Relaxed crystal structures

Sr7HgTi12O32 (Cm), relaxed in HSE06:
{"group": "Cm", "cell": {"a": 10.206, "b": 12.237, "c": 11.707, "beta": 110.79}, "sites": [["Sr", "2a", 0, 0, 0], ["Sr", "2a", 0.1648, 0, 0.4495], ["Sr", "2a", 0.4966, 0, 0.0025], ["Sr", "4b", 0.0003, 0.2542, 0.502], ["Sr", "4b", 0.1662, 0.2491, 0.9481], ["Hg", "2a", 0.675, 0, 0.4435], ["Ti", "2a", 0.0817, 0, 0.7232], ["Ti", "2a", 0.5827, 0, 0.7289], ["Ti", "4b", 0.0866, 0.2537, 0.2268], ["Ti", "4b", 0.3278, 0.3667, 0.7221], ["Ti", "4b", 0.3306, 0.1327, 0.7246], ["Ti", "4b", 0.332, 0.1165, 0.2254], ["Ti", "4b", 0.3382, 0.3823, 0.2276], ["O", "2a", 0.2771, 0, 0.82], ["O", "2a", 0.3126, 0, 0.3238], ["O", "2a", 0.3441, 0, 0.1229], ["O", "2a", 0.3792, 0, 0.6333], ["O", "2a", 0.7813, 0, 0.8223], ["O", "2a", 0.8244, 0, 0.3293], ["O", "2a", 0.8568, 0, 0.1293], ["O", "2a", 0.8694, 0, 0.6237], ["O", "4b", 0.0217, 0.108, 0.8173], ["O", "4b", 0.0229, 0.3915, 0.8242], ["O", "4b", 0.03, 0.1456, 0.3233], ["O", "4b", 0.0327, 0.3658, 0.3244], ["O", "4b", 0.1354, 0.1084, 0.628], ["O", "4b", 0.1352, 0.3913, 0.6339], ["O", "4b", 0.1391, 0.1432, 0.1298], ["O", "4b", 0.1442, 0.36, 0.1305], ["O", "4b", 0.2866, 0.2492, 0.3197], ["O", "4b", 0.3142, 0.25, 0.8247], ["O", "4b", 0.3446, 0.2485, 0.6232], ["O", "4b", 0.386, 0.246, 0.1331]]}

Sr7ZnTi12O32 (Cm), relaxed in HSE06:
{"group": "Cm", "cell": {"a": 10.223, "b": 12.166, "c": 11.763, "beta": 109.97}, "sites": [["Sr", "2a", 0, 0, 0], ["Sr", "2a", 0.1733, 0, 0.4632], ["Sr", "2a", 0.5003, 0, 0.0029], ["Sr", "4b", 0.0078, 0.2565, 0.5109], ["Sr", "4b", 0.1719, 0.2507, 0.9498], ["Zn", "2a", 0.6375, 0, 0.3561], ["Ti", "2a", 0.0877, 0, 0.7344], ["Ti", "2a", 0.5878, 0, 0.7336], ["Ti", "4b", 0.0903, 0.2477, 0.2315], ["Ti", "4b", 0.3336, 0.1169, 0.2302], ["Ti", "4b", 0.3345, 0.3707, 0.7245], ["Ti", "4b", 0.337, 0.1343, 0.7336], ["Ti", "4b", 0.34, 0.3802, 0.2314], ["O", "2a", 0.2856, 0, 0.8271], ["O", "2a", 0.3134, 0, 0.3272], ["O", "2a", 0.3529, 0, 0.1305], ["O", "2a", 0.3889, 0, 0.6393], ["O", "2a", 0.787, 0, 0.8287], ["O", "2a", 0.8136, 0, 0.3331], ["O", "2a", 0.8619, 0, 0.1381], ["O", "2a", 0.8861, 0, 0.6416], ["O", "4b", 0.0284, 0.3916, 0.8316], ["O", "4b", 0.0307, 0.144, 0.3298], ["O", "4b", 0.0317, 0.1089, 0.8284], ["O", "4b", 0.0348, 0.3667, 0.3266], ["O", "4b", 0.1429, 0.1418, 0.1346], ["O", "4b", 0.1442, 0.1097, 0.6366], ["O", "4b", 0.1441, 0.3887, 0.6457], ["O", "4b", 0.1469, 0.3605, 0.1399], ["O", "4b", 0.2879, 0.2451, 0.3248], ["O", "4b", 0.323, 0.2503, 0.8322], ["O", "4b", 0.3537, 0.2496, 0.6304], ["O", "4b", 0.3887, 0.2507, 0.1406]]}

Sr7MgTi12O32 (Cm), relaxed in HSE06:
{"group": "Cm", "cell": {"a": 10.204, "b": 12.181, "c": 11.657, "beta": 110.16}, "sites": [["Sr", "2a", 0, 0, 0], ["Sr", "2a", 0.1734, 0, 0.4563], ["Sr", "2a", 0.5032, 0, 0.0021], ["Sr", "4b", 0.0068, 0.2541, 0.5065], ["Sr", "4b", 0.1718, 0.2491, 0.9489], ["Mg", "2a", 0.6525, 0, 0.3977], ["Ti", "2a", 0.0877, 0, 0.7288], ["Ti", "2a", 0.5857, 0, 0.7262], ["Ti", "4b", 0.0895, 0.2505, 0.2309], ["Ti", "4b", 0.3338, 0.3707, 0.7198], ["Ti", "4b", 0.336, 0.1167, 0.228], ["Ti", "4b", 0.3369, 0.1346, 0.7293], ["Ti", "4b", 0.3377, 0.3814, 0.2315], ["O", "2a", 0.2859, 0, 0.8238], ["O", "2a", 0.32, 0, 0.3284], ["O", "2a", 0.3526, 0, 0.1269], ["O", "2a", 0.3878, 0, 0.6338], ["O", "2a", 0.7862, 0, 0.8221], ["O", "2a", 0.8079, 0, 0.3311], ["O", "2a", 0.8591, 0, 0.1354], ["O", "2a", 0.8832, 0, 0.6304], ["O", "4b", 0.0295, 0.1083, 0.8227], ["O", "4b", 0.0297, 0.1433, 0.3272], ["O", "4b", 0.0297, 0.3909, 0.8254], ["O", "4b", 0.04, 0.3681, 0.3276], ["O", "4b", 0.1434, 0.3921, 0.6325], ["O", "4b", 0.1441, 0.1091, 0.632], ["O", "4b", 0.1445, 0.1406, 0.1345], ["O", "4b", 0.1467, 0.3579, 0.1334], ["O", "4b", 0.2889, 0.2477, 0.324], ["O", "4b", 0.321, 0.2513, 0.8275], ["O", "4b", 0.3519, 0.2494, 0.625], ["O", "4b", 0.3897, 0.2475, 0.138]]}

Sr7MgTi12O32 (Cm), relaxed in HSEsol:
{"group": "Cm", "cell": {"a": 10.125, "b": 12.094, "c": 11.464, "beta": 110.01}, "sites": [["Sr", "2a", 0, 0, 0], ["Sr", "2a", 0.1733, 0, 0.4525], ["Sr", "2a", 0.5063, 0, 0.0013], ["Sr", "4b", 0.0081, 0.2534, 0.5039], ["Sr", "4b", 0.1728, 0.2482, 0.9489], ["Mg", "2a", 0.6579, 0, 0.4209], ["Ti", "2a", 0.0891, 0, 0.7257], ["Ti", "2a", 0.5861, 0, 0.7209], ["Ti", "4b", 0.0889, 0.2502, 0.2293], ["Ti", "4b", 0.3356, 0.3705, 0.7172], ["Ti", "4b", 0.3357, 0.382, 0.2327], ["Ti", "4b", 0.339, 0.1168, 0.2275], ["Ti", "4b", 0.3385, 0.1343, 0.7266], ["O", "2a", 0.2887, 0, 0.8219], ["O", "2a", 0.3229, 0, 0.3293], ["O", "2a", 0.3532, 0, 0.1242], ["O", "2a", 0.3886, 0, 0.6297], ["O", "2a", 0.7869, 0, 0.8178], ["O", "2a", 0.8049, 0, 0.3324], ["O", "2a", 0.8572, 0, 0.1341], ["O", "2a", 0.8852, 0, 0.6247], ["O", "4b", 0.0288, 0.1426, 0.3262], ["O", "4b", 0.0301, 0.1083, 0.8202], ["O", "4b", 0.0329, 0.3903, 0.8209], ["O", "4b", 0.0414, 0.3684, 0.3282], ["O", "4b", 0.1452, 0.14, 0.1333], ["O", "4b", 0.1459, 0.1091, 0.6291], ["O", "4b", 0.1464, 0.3569, 0.1301], ["O", "4b", 0.146, 0.395, 0.6217], ["O", "4b", 0.2894, 0.2482, 0.3237], ["O", "4b", 0.3216, 0.2519, 0.8254], ["O", "4b", 0.353, 0.2489, 0.6213], ["O", "4b", 0.3901, 0.2464, 0.1359]]}

Sr7Ti12SnO32 (Cm), relaxed in HSE06:
{"group": "Cm", "cell": {"a": 10.218, "b": 12.181, "c": 11.809, "beta": 109.96}, "sites": [["Sr", "2a", 0, 0, 0], ["Sr", "2a", 0.1723, 0, 0.459], ["Sr", "2a", 0.4997, 0, 0.0036], ["Sr", "4b", 0.0041, 0.254, 0.509], ["Sr", "4b", 0.1702, 0.2507, 0.9492], ["Ti", "2a", 0.0858, 0, 0.7322], ["Ti", "2a", 0.5876, 0, 0.7335], ["Ti", "4b", 0.0881, 0.2466, 0.2288], ["Ti", "4b", 0.3333, 0.1167, 0.2265], ["Ti", "4b", 0.3344, 0.3689, 0.7269], ["Ti", "4b", 0.3359, 0.133, 0.7321], ["Ti", "4b", 0.3356, 0.3804, 0.2265], ["Sn", "2a", 0.6601, 0, 0.4222], ["O", "2a", 0.2844, 0, 0.8249], ["O", "2a", 0.3161, 0, 0.3258], ["O", "2a", 0.3478, 0, 0.126], ["O", "2a", 0.3873, 0, 0.6381], ["O", "2a", 0.7859, 0, 0.8275], ["O", "2a", 0.8096, 0, 0.3269], ["O", "2a", 0.8584, 0, 0.1335], ["O", "2a", 0.8864, 0, 0.6419], ["O", "4b", 0.0265, 0.392, 0.8301], ["O", "4b", 0.0288, 0.1439, 0.3267], ["O", "4b", 0.0302, 0.109, 0.8273], ["O", "4b", 0.032, 0.3666, 0.3193], ["O", "4b", 0.1414, 0.1413, 0.1324], ["O", "4b", 0.1421, 0.3872, 0.646], ["O", "4b", 0.1425, 0.1093, 0.6349], ["O", "4b", 0.1456, 0.3584, 0.1344], ["O", "4b", 0.2859, 0.246, 0.3221], ["O", "4b", 0.3218, 0.2498, 0.8311], ["O", "4b", 0.3525, 0.25, 0.6302], ["O", "4b", 0.3867, 0.2509, 0.137]]}

Sr7PbTi12O32 (Cm), relaxed in HSE06:
{"group": "Cm", "cell": {"a": 10.221, "b": 12.223, "c": 11.765, "beta": 110.06}, "sites": [["Sr", "2a", 0, 0, 0], ["Sr", "2a", 0.1691, 0, 0.4529], ["Sr", "2a", 0.4996, 0, 0.002], ["Sr", "4b", 0.0014, 0.2516, 0.504], ["Sr", "4b", 0.1688, 0.2506, 0.9485], ["Pb", "2a", 0.6663, 0, 0.4381], ["Ti", "2a", 0.0856, 0, 0.7285], ["Ti", "2a", 0.5854, 0, 0.7284], ["Ti", "4b", 0.0861, 0.2487, 0.2256], ["Ti", "4b", 0.3331, 0.117, 0.2253], ["Ti", "4b", 0.3343, 0.3681, 0.7258], ["Ti", "4b", 0.3349, 0.133, 0.7278], ["Ti", "4b", 0.3358, 0.3816, 0.2249], ["O", "2a", 0.2836, 0, 0.8217], ["O", "2a", 0.3154, 0, 0.3244], ["O", "2a", 0.3494, 0, 0.1254], ["O", "2a", 0.3854, 0, 0.6339], ["O", "2a", 0.7844, 0, 0.8226], ["O", "2a", 0.8188, 0, 0.3262], ["O", "2a", 0.8535, 0, 0.1273], ["O", "2a", 0.8854, 0, 0.6363], ["O", "4b", 0.0261, 0.3918, 0.8247], ["O", "4b", 0.0272, 0.3606, 0.3201], ["O", "4b", 0.0282, 0.1088, 0.8237], ["O", "4b", 0.0281, 0.1424, 0.3225], ["O", "4b", 0.141, 0.1417, 0.1297], ["O", "4b", 0.1411, 0.3892, 0.6371], ["O", "4b", 0.1416, 0.1089, 0.6317], ["O", "4b", 0.1431, 0.3591, 0.1317], ["O", "4b", 0.2842, 0.2484, 0.3198], ["O", "4b", 0.3194, 0.25, 0.8274], ["O", "4b", 0.3513, 0.2501, 0.627], ["O", "4b", 0.3852, 0.2508, 0.1329]]}

Sr7CdTi12O32 (Cm), relaxed in HSE06:
{"group": "Cm", "cell": {"a": 10.201, "b": 12.223, "c": 11.626, "beta": 110.24}, "sites": [["Sr", "2a", 0, 0, 0], ["Sr", "2a", 0.1697, 0, 0.4488], ["Sr", "2a", 0.5027, 0, 0.0009], ["Sr", "4b", 0.0043, 0.2529, 0.5009], ["Sr", "4b", 0.1705, 0.2487, 0.9478], ["Cd", "2a", 0.6688, 0, 0.4441], ["Ti", "2a", 0.0866, 0, 0.7234], ["Ti", "2a", 0.5843, 0, 0.723], ["Ti", "4b", 0.0871, 0.2516, 0.2261], ["Ti", "4b", 0.334, 0.3687, 0.7192], ["Ti", "4b", 0.3354, 0.1338, 0.7238], ["Ti", "4b", 0.3362, 0.1167, 0.2251], ["Ti", "4b", 0.336, 0.3825, 0.2292], ["O", "2a", 0.2846, 0, 0.8193], ["O", "2a", 0.3181, 0, 0.3248], ["O", "2a", 0.3505, 0, 0.1229], ["O", "2a", 0.3859, 0, 0.6293], ["O", "2a", 0.7847, 0, 0.8175], ["O", "2a", 0.8143, 0, 0.3294], ["O", "2a", 0.855, 0, 0.1298], ["O", "2a", 0.8816, 0, 0.624], ["O", "4b", 0.0273, 0.1082, 0.8177], ["O", "4b", 0.0284, 0.143, 0.3225], ["O", "4b", 0.0296, 0.3908, 0.8195], ["O", "4b", 0.035, 0.3645, 0.3244], ["O", "4b", 0.1429, 0.1088, 0.6276], ["O", "4b", 0.1428, 0.1413, 0.1301], ["O", "4b", 0.1433, 0.3939, 0.6237], ["O", "4b", 0.1447, 0.3581, 0.1287], ["O", "4b", 0.2871, 0.2492, 0.3201], ["O", "4b", 0.3186, 0.251, 0.8232], ["O", "4b", 0.3512, 0.249, 0.6217], ["O", "4b", 0.3881, 0.2465, 0.1325]]}

Sr7CaTi12O32 (Cm), relaxed in HSE06:
{"group": "Cm", "cell": {"a": 10.199, "b": 12.231, "c": 11.64, "beta": 110.14}, "sites": [["Sr", "2a", 0, 0, 0], ["Sr", "2a", 0.1699, 0, 0.4473], ["Sr", "2a", 0.5027, 0, 0.9999], ["Sr", "4b", 0.0029, 0.2511, 0.4998], ["Sr", "4b", 0.1699, 0.249, 0.9475], ["Ca", "2a", 0.6683, 0, 0.448], ["Ti", "2a", 0.0858, 0, 0.7224], ["Ti", "2a", 0.5841, 0, 0.7208], ["Ti", "4b", 0.0855, 0.2508, 0.2251], ["Ti", "4b", 0.3343, 0.3828, 0.2271], ["Ti", "4b", 0.3346, 0.3684, 0.7201], ["Ti", "4b", 0.3364, 0.117, 0.2243], ["Ti", "4b", 0.3356, 0.1335, 0.7232], ["O", "2a", 0.2851, 0, 0.818], ["O", "2a", 0.3201, 0, 0.3251], ["O", "2a", 0.3518, 0, 0.1229], ["O", "2a", 0.386, 0, 0.6279], ["O", "2a", 0.7844, 0, 0.8159], ["O", "2a", 0.8126, 0, 0.3267], ["O", "2a", 0.8525, 0, 0.1269], ["O", "2a", 0.8837, 0, 0.6245], ["O", "4b", 0.0274, 0.1083, 0.8176], ["O", "4b", 0.0272, 0.1418, 0.3208], ["O", "4b", 0.0293, 0.3909, 0.8179], ["O", "4b", 0.033, 0.3621, 0.3225], ["O", "4b", 0.1431, 0.1087, 0.627], ["O", "4b", 0.1432, 0.1408, 0.1293], ["O", "4b", 0.1432, 0.3577, 0.1274], ["O", "4b", 0.1432, 0.3935, 0.6222], ["O", "4b", 0.286, 0.2497, 0.3191], ["O", "4b", 0.3185, 0.2508, 0.8227], ["O", "4b", 0.3513, 0.2495, 0.6215], ["O", "4b", 0.387, 0.2478, 0.1307]]}

BaSr7Ti12O32 (Cm), relaxed in HSE06:
{"group": "Cm", "cell": {"a": 10.231, "b": 12.262, "c": 11.798, "beta": 110.06}, "sites": [["Ba", "2a", 0, 0, 0], ["Sr", "2a", 0.1714, 0, 0.4456], ["Sr", "2a", 0.5028, 0, 0.9978], ["Sr", "2a", 0.6682, 0, 0.4459], ["Sr", "4b", 0.0021, 0.2487, 0.498], ["Sr", "4b", 0.1713, 0.2508, 0.9451], ["Ti", "2a", 0.084, 0, 0.7185], ["Ti", "2a", 0.5856, 0, 0.7199], ["Ti", "4b", 0.0857, 0.2506, 0.2231], ["Ti", "4b", 0.3341, 0.3825, 0.2254], ["Ti", "4b", 0.3347, 0.3663, 0.7179], ["Ti", "4b", 0.3358, 0.1318, 0.7212], ["Ti", "4b", 0.3376, 0.1176, 0.2227], ["O", "2a", 0.2854, 0, 0.8142], ["O", "2a", 0.32, 0, 0.3216], ["O", "2a", 0.3545, 0, 0.1235], ["O", "2a", 0.3866, 0, 0.6273], ["O", "2a", 0.7829, 0, 0.8098], ["O", "2a", 0.8196, 0, 0.3254], ["O", "2a", 0.8427, 0, 0.1239], ["O", "2a", 0.8859, 0, 0.6249], ["O", "4b", 0.0282, 0.1398, 0.3163], ["O", "4b", 0.0287, 0.1106, 0.8109], ["O", "4b", 0.029, 0.3575, 0.3193], ["O", "4b", 0.0289, 0.3914, 0.8163], ["O", "4b", 0.1414, 0.3585, 0.1275], ["O", "4b", 0.1422, 0.391, 0.6238], ["O", "4b", 0.1446, 0.108, 0.6242], ["O", "4b", 0.1489, 0.1449, 0.1296], ["O", "4b", 0.2861, 0.2526, 0.3177], ["O", "4b", 0.3189, 0.2505, 0.8197], ["O", "4b", 0.3515, 0.249, 0.6202], ["O", "4b", 0.3875, 0.2503, 0.1288]]}

Sr3Ti6SnO16 (P1), no spin, relaxed in HSE06:
{"group": "P1", "cell": {"a": 7.91, "b": 7.925, "c": 6.699, "alpha": 57.33, "beta": 81.29, "gamma": 80.32}, "sites": [["Sn", "1a", 0.4511, 0.1322, 0.8319], ["Sr", "1a", 0.9478, 0.6025, 0.9047], ["Sr", "1a", 0.0029, 1.0037, 0.0039], ["Sr", "1a", 0.4977, 0.488, 0.0063], ["Ti", "1a", 0.22, 0.0394, 0.4635], ["Ti", "1a", 0.7278, 0.5516, 0.4588], ["Ti", "1a", 0.3403, 0.6752, 0.4426], ["Ti", "1a", 0.1042, 0.4366, 0.4544], ["Ti", "1a", 0.5998, 0.9327, 0.4489], ["Ti", "1a", 0.8414, 0.1728, 0.45], ["O", "1a", 0.1554, 0.5188, 0.6493], ["O", "1a", 0.288, 0.5849, 0.252], ["O", "1a", 0.6479, 0.0279, 0.6512], ["O", "1a", 0.7904, 0.0764, 0.2646], ["O", "1a", 0.0053, 0.9531, 0.6582], ["O", "1a", 0.7241, 0.6619, 0.6555], ["O", "1a", 0.2349, 0.1738, 0.6449], ["O", "1a", 0.5078, 0.438, 0.639], ["O", "1a", 0.2043, 0.9226, 0.2872], ["O", "1a", 0.935, 0.6531, 0.2641], ["O", "1a", 0.4327, 0.1445, 0.2911], ["O", "1a", 0.7195, 0.4304, 0.2656], ["O", "1a", 0.3714, 0.7963, 0.6475], ["O", "1a", 0.8786, 0.309, 0.6413], ["O", "1a", 0.5669, 0.7903, 0.2866], ["O", "1a", 0.0668, 0.2914, 0.2756]]}
